Relaxed surfaces of InMg3Cd3 (R3)

Miller indices refer to the conventional cell with roughly a = 8.3 Å, c = 7.7 Å. A slab's termination, or an adsorbate's site, needn't be the most stable one. Unless it was free, the lattice is the bulk crystal's, which may come from another functional.

A (0001) slab (12 Cd, 4 In and 12 Mg atoms), relaxed in r2SCAN with the first 14 atoms held:
28
Lattice="8.2746 0 0 4.1373 7.166 0 0 0 22.2874" pbc="T T F"
In 8.275 4.777 9.776
Mg 4.707 0.642 9.854
Cd 7.663 1.677 9.925
Mg 2.34 2.769 9.854
Mg 5.365 3.755 9.854
Cd 11.265 5.798 9.925
Cd 5.895 6.857 9.925
Mg 6.478 0.38 12.44
Mg 1.228 1.366 12.44
In 4.137 2.389 12.362
Mg 4.707 5.42 12.44
Cd 7.128 3.409 12.511
Cd 10.033 4.468 12.511
Cd 7.663 6.454 12.511
In 0 0 7.134
Mg 8.866 3.016 7.193
Mg 6.453 5.146 7.193
Mg 9.505 6.17 7.193
Cd 2.993 1.009 7.308
Cd 5.904 2.087 7.308
Cd 3.515 4.07 7.308
In 0 0 14.975
Mg 8.89 3.035 15.122
Mg 6.458 5.115 15.122
Mg 9.476 6.182 15.122
Cd 3.012 0.997 15.152
Cd 5.905 2.11 15.152
Cd 3.495 4.059 15.152

A (3-1-21) slab (12 Cd, 4 In and 12 Mg atoms), relaxed in r2SCAN with the first 14 atoms held:
28
Lattice="5.4323 0 0 -2.609 11.0385 0 0 0 22.1374" pbc="T T F"
Mg 1.917 9.42 9.747
Cd 1.854 0.016 9.78
Mg 4.524 1.526 9.818
Mg 1.787 3.146 9.763
In -0.916 4.634 9.75
Cd 1.861 6.353 9.786
Cd -0.817 7.897 9.833
Cd 2.73 1.64 12.343
Mg 2.787 4.707 12.304
Cd 0.114 6.341 12.337
Mg 0.047 9.472 12.32
In 2.777 10.959 12.308
Cd 0.053 3.184 12.39
Mg 2.785 7.851 12.375
Mg 3.647 3.086 7.106
Cd 0.91 4.768 7.104
In -1.722 9.434 7.125
Cd 3.611 0.046 7.2
Cd 0.893 1.605 7.239
Mg 3.631 6.26 7.209
Mg 0.93 7.869 7.18
Mg 3.697 3.094 14.943
Mg 0.966 4.79 14.924
Cd 0.983 7.958 14.914
Cd 0.982 1.588 15.029
In 3.706 6.243 14.952
Cd -1.667 9.501 14.958
Mg 1.066 11.002 14.978

A (11-20) slab (12 Cd, 4 In and 12 Mg atoms), relaxed in r2SCAN with the first 12 atoms held:
28
Lattice="5.4323 0 0 -1.7393 6.8225 0 0 0 30.3179" pbc="T T F"
Mg 1.787 1.951 11.897
Mg 4.524 0.47 12.555
Cd 0.114 5.878 13.085
Mg 2.787 4.35 13.668
Cd 0.053 2.971 14.318
Cd 2.73 1.521 14.853
In 3.647 6.737 15.465
Mg 0.917 5.363 16.034
Mg 3.654 3.881 16.692
Cd 0.984 2.467 17.223
Mg 3.657 0.939 17.805
Cd -0.817 6.382 18.455
In 3.284 6.157 7.518
Mg 0.565 4.906 7.989
Mg 3.329 3.339 8.25
Cd 0.716 1.956 8.602
Mg 3.419 0.685 9.553
Cd -0.925 6.248 10.358
Cd 1.876 4.797 10.778
In 4.57 3.219 11.162
Cd 1.831 5.023 19.079
In 4.535 3.411 19.541
Mg 1.853 2.077 20.051
Mg 4.695 0.623 20.859
Cd 0.199 6.159 21.621
Mg 2.951 4.69 22.033
Cd 0.26 3.274 22.449
Cd 2.986 1.934 22.813

A (10-11) slab (9 Cd, 3 In and 9 Mg atoms), relaxed in r2SCAN with the first 9 atoms held:
21
Lattice="5.4323 0 0 -0.8697 5.3623 0 0 0 29.3207" pbc="T T F"
In 3.647 4.286 11.603
Cd 1.861 0.418 12.454
Cd 4.615 1.753 13.232
Mg 1.917 3.132 13.882
Cd 4.677 4.553 14.691
Mg 2.785 0.5 15.444
Mg 0.047 1.95 16.169
In 2.777 3.264 16.867
Cd 0.121 4.758 17.718
Cd 2.464 1.809 7.556
Cd -0.203 2.878 8.018
Mg 2.671 4.485 8.461
Cd 0.831 0.255 9.41
Mg 3.617 1.57 10.314
Mg 0.935 3.016 10.893
Cd 3.751 0.712 18.499
Mg 1.086 2.052 19.063
Cd 3.965 3.511 19.95
Mg 1.226 4.606 20.789
Mg 4.905 0.895 21.438
In 2.264 1.982 21.88
